Relaxed crystal structures

Tc2N (P63/mmc), relaxed in PBEsol:
{"group": "P6_3/mmc", "cell": {"a": 2.804, "c": 9.655}, "sites": [["Tc", "4f", "1/3", "2/3", 0.608], ["N", "2c", "1/3", "2/3", 0.25]]}
